Relaxed structures: Pm-3m SrZrO3(110) on Pm-3m BaSnO3(110)

3 cells of SrZrO3(110) on 3 of BaSnO3(110), with [1-11] along [1-11]; the film is strained by −0.4% and −0.4% in the plane and +0.4% along its normal. The learned potential PET-MAD placed the film on the substrate, for up to three pairs of terminations. DFT then relaxed up to 6 Å on each side of the interface, with the rest of the substrate held and the rest of the film rigid, and the same atoms of each slab alone.

The interface (21 Ba, 126 O, 21 Sn, 21 Sr and 21 Zr atoms), relaxed in r2SCAN+rVV10:
210
Lattice="4.1233 5.8312 0 -8.2465 5.8312 0 0 0 53.76" pbc="T T F"
O -6.184 4.471 6.767
O -2.061 4.47 6.767
O 2.063 4.471 6.767
Ba -4.122 5.684 7.776
Ba 0.001 5.684 7.776
Ba -4.122 11.515 7.776
O 0.001 2.621 7.919
O -4.122 8.452 7.919
O 0.001 8.452 7.919
Sn -2.06 2.974 8.017
Sn 2.063 2.974 8.017
Sn -2.06 8.805 8.017
O -6.185 7.136 9.215
O -2.061 7.136 9.215
O 2.062 7.136 9.215
O -2.065 4.23 9.588
O 2.058 4.23 9.588
O -2.065 10.061 9.588
O -0.001 0.017 10.847
O -4.124 5.848 10.847
O -0.001 5.848 10.847
Ba -0.002 2.889 10.897
Sn -6.185 5.826 10.851
Sn -2.062 5.826 10.851
Sn 2.061 5.826 10.851
Ba -4.126 8.72 10.897
Ba -0.003 8.72 10.897
O -2.062 1.458 12.32
O -6.185 4.373 12.32
O -2.062 4.373 12.32
O 2.062 4.373 12.32
O -6.185 7.289 12.32
O -2.062 7.289 12.32
Ba 0 0 13.777
O -4.123 2.916 13.777
Sn -2.062 2.916 13.777
O 0 2.916 13.777
Sn 2.062 2.916 13.777
Ba -4.123 5.831 13.777
Ba 0 5.831 13.777
O -4.123 8.747 13.777
Sn -2.062 8.747 13.777
O -2.062 1.458 15.235
O -6.185 4.373 15.235
O -2.062 4.373 15.235
O 2.062 4.373 15.235
O -6.185 7.289 15.235
O -2.062 7.289 15.235
O 0 0 16.693
Ba -4.123 2.916 16.693
Ba 0 2.916 16.693
Sn -6.185 5.831 16.693
O -4.123 5.831 16.693
Sn -2.062 5.831 16.693
O 0 5.831 16.693
Sn 2.062 5.831 16.693
Ba -4.123 8.747 16.693
O -2.062 1.458 18.151
O -6.185 4.373 18.151
O -2.062 4.373 18.151
O 2.062 4.373 18.151
O -6.185 7.289 18.151
O -2.062 7.289 18.151
Ba 0 0 19.609
O -4.123 2.916 19.609
Sn -2.062 2.916 19.609
O 0 2.916 19.609
Sn 2.062 2.916 19.609
Ba -4.123 5.831 19.609
Ba 0 5.831 19.609
O -4.123 8.747 19.609
Sn -2.062 8.747 19.609
O -2.062 1.458 21.066
O -6.185 4.373 21.066
O -2.062 4.373 21.066
O 2.062 4.373 21.066
O -6.185 7.289 21.066
O -2.062 7.289 21.066
Ba -4.081 2.903 22.523
Sn -6.182 5.842 22.51
Sn -2.068 5.816 22.532
O -0.005 5.819 22.523
Sn 2.069 5.836 22.526
O -4.115 5.87 22.487
Ba -4.161 8.748 22.453
O -4.122 11.624 22.521
Ba -0.015 2.9 22.564
O -2.057 1.477 23.994
O -2.122 4.306 23.951
O -6.065 4.422 23.973
O 2.031 4.382 23.983
O -6.272 7.236 23.993
O -1.964 7.183 24.093
O -4.103 8.637 25.06
Sn -2.106 8.805 25.314
Ba 0.139 5.809 25.353
Sn -6.165 8.689 25.443
O 0.026 2.828 25.469
Sn -2.041 2.982 25.545
Ba 4.047 5.812 25.47
Ba -4.127 5.866 25.463
O -0.085 8.578 25.593
O -1.723 4.638 26.744
O 2.33 4.227 26.904
O 2.04 7.254 26.867
O -5.711 7.49 27.012
O -2.643 9.758 26.985
O -4.33 4.668 27.698
O -3.097 7.244 28.145
Zr -4.301 9.018 28.117
Sr -0.832 8.321 28.503
Zr -2.681 5.159 28.561
O -4.366 11.148 28.602
Zr -1.277 1.289 28.734
Sr -6.115 5.921 28.735
Sr 0.632 4.183 28.758
O -1.967 3.217 29.164
O 0.408 1.912 29.648
O -0.951 5.975 29.622
O -5.264 8.687 29.936
O -2.526 9.457 29.934
O 1.762 6.272 30.11
O -3.826 5.131 30.3
Sr -3.336 7.327 31.337
Sr -4.568 10.85 31.336
Zr 1.461 2.287 31.415
O 0.565 4.142 31.421
Zr -5.362 4.259 31.418
O -6.261 6.139 31.441
Zr 0.105 6.187 31.413
O -0.42 8.177 31.413
Sr -2.056 3.338 31.63
O 0.103 1.809 32.884
O -4.02 4.725 32.884
O -1.272 5.696 32.884
O 1.477 6.668 32.884
O -5.395 8.612 32.884
O -2.646 9.584 32.884
Zr -1.272 1.323 34.353
O -1.959 3.267 34.353
Sr 0.79 4.239 34.353
Zr -2.646 5.21 34.353
O 3.539 5.21 34.353
Sr -6.082 6.182 34.353
O -3.333 7.154 34.353
Sr -0.584 8.126 34.353
Zr -4.02 9.098 34.353
O 0.103 1.809 35.822
O -4.02 4.725 35.822
O -1.272 5.696 35.822
O 1.477 6.668 35.822
O -5.395 8.612 35.822
O -2.646 9.584 35.822
Zr 1.477 2.295 37.292
Sr -1.959 3.267 37.292
Zr -5.395 4.239 37.292
O 0.79 4.239 37.292
Sr 3.539 5.21 37.292
O -6.082 6.182 37.292
Zr 0.103 6.182 37.292
Sr -3.333 7.154 37.292
O -0.584 8.126 37.292
O 0.103 1.809 38.761
O -4.02 4.725 38.761
O -1.272 5.696 38.761
O 1.477 6.668 38.761
O -5.395 8.612 38.761
O -2.646 9.584 38.761
Zr -1.272 1.323 40.231
O -1.959 3.267 40.231
Sr 0.79 4.239 40.231
Zr -2.646 5.21 40.231
O 3.539 5.21 40.231
Sr -6.082 6.182 40.231
O -3.333 7.154 40.231
Sr -0.584 8.126 40.231
Zr -4.02 9.098 40.231
O 0.103 1.809 41.7
O -4.02 4.725 41.7
O -1.272 5.696 41.7
O 1.477 6.668 41.7
O -5.395 8.612 41.7
O -2.646 9.584 41.7
Sr -2.09 3.216 43.005
Sr 3.408 5.16 43.005
Sr -3.464 7.104 43.005
Zr 1.449 2.282 43.221
Zr -5.423 4.226 43.221
O 0.872 4.266 43.168
O -6 6.209 43.168
Zr 0.075 6.17 43.221
O -0.502 8.153 43.168
O -3.66 4.852 44.305
O 1.838 6.795 44.305
O -5.034 8.739 44.305
O 0.378 1.905 44.897
O -0.996 5.792 44.897
O -2.371 9.68 44.897
Zr -1.462 1.254 46.067
Sr 0.68 4.196 46.122
Zr -2.836 5.141 46.067
Sr -6.192 6.139 46.122
Sr -0.695 8.083 46.122
Zr -4.211 9.028 46.067
O -1.718 3.35 46.29
O -3.092 7.238 46.29
O -4.467 11.125 46.29
O -4.435 4.58 46.978
O 1.062 6.523 46.978
O -5.81 8.467 46.978

The strained slab of Pm-3m SrZrO3(110) alone (63 O, 21 Sr and 21 Zr atoms), relaxed in r2SCAN+rVV10:
105
Lattice="4.1233 5.8312 0 -8.2465 5.8312 0 0 0 33.6" pbc="T T F"
O -4.432 4.574 7.117
O 1.066 6.518 7.117
O -5.807 8.461 7.117
O -1.718 3.346 7.806
O -3.093 7.234 7.806
O -4.467 11.121 7.806
Zr -1.46 1.251 8.024
Sr 0.675 4.192 7.969
Zr -2.834 5.139 8.024
Sr -6.198 6.136 7.969
Sr -0.7 8.08 7.969
Zr -4.209 9.026 8.024
O 0.367 1.897 9.204
O -1.008 5.784 9.204
O -2.382 9.672 9.204
O -3.663 4.846 9.785
O 1.835 6.789 9.785
O -5.037 8.733 9.785
Zr 1.453 2.281 10.874
Zr -5.419 4.224 10.874
O 0.871 4.262 10.915
O -6.001 6.205 10.915
Zr 0.078 6.168 10.874
O -0.503 8.149 10.915
Sr -2.078 3.22 11.074
Sr 3.42 5.164 11.074
Sr -3.452 7.107 11.074
O 0.108 1.805 12.391
O -4.015 4.72 12.391
O -1.266 5.692 12.391
O 1.482 6.664 12.391
O -5.39 8.608 12.391
O -2.641 9.58 12.391
Zr -1.266 1.319 13.861
O -1.953 3.263 13.861
Sr 0.795 4.234 13.861
Zr -2.641 5.206 13.861
O 3.544 5.206 13.861
Sr -6.077 6.178 13.861
O -3.328 7.15 13.861
Sr -0.579 8.122 13.861
Zr -4.015 9.094 13.861
O 0.108 1.805 15.33
O -4.015 4.72 15.33
O -1.266 5.692 15.33
O 1.482 6.664 15.33
O -5.39 8.608 15.33
O -2.641 9.58 15.33
Zr 1.482 2.291 16.799
Sr -1.953 3.263 16.799
Zr -5.39 4.234 16.799
O 0.795 4.234 16.799
Sr 3.544 5.206 16.799
O -6.077 6.178 16.799
Zr 0.108 6.178 16.799
Sr -3.328 7.15 16.799
O -0.579 8.122 16.799
O 0.108 1.805 18.269
O -4.015 4.72 18.269
O -1.266 5.692 18.269
O 1.482 6.664 18.269
O -5.39 8.608 18.269
O -2.641 9.58 18.269
Zr -1.266 1.319 19.738
O -1.953 3.263 19.738
Sr 0.795 4.234 19.738
Zr -2.641 5.206 19.738
O 3.544 5.206 19.738
Sr -6.077 6.178 19.738
O -3.328 7.15 19.738
Sr -0.579 8.122 19.738
Zr -4.015 9.094 19.738
O 0.108 1.805 21.208
O -4.015 4.72 21.208
O -1.266 5.692 21.208
O 1.482 6.664 21.208
O -5.39 8.608 21.208
O -2.641 9.58 21.208
Sr -2.084 3.212 22.513
Sr 3.413 5.156 22.513
Sr -3.459 7.099 22.513
Zr 1.455 2.278 22.729
Zr -5.417 4.222 22.729
O 0.877 4.261 22.676
O -5.995 6.205 22.676
Zr 0.08 6.165 22.729
O -0.497 8.149 22.676
O -3.654 4.847 23.813
O 1.843 6.791 23.813
O -5.029 8.735 23.813
O 0.383 1.901 24.404
O -0.991 5.788 24.404
O -2.366 9.676 24.404
Zr -1.457 1.249 25.575
Sr 0.685 4.191 25.63
Zr -2.831 5.137 25.575
Sr -6.187 6.135 25.63
Sr -0.69 8.079 25.63
Zr -4.205 9.024 25.575
O -1.713 3.346 25.798
O -3.087 7.234 25.798
O -4.462 11.121 25.798
O -4.43 4.575 26.486
O 1.068 6.519 26.486
O -5.804 8.463 26.486
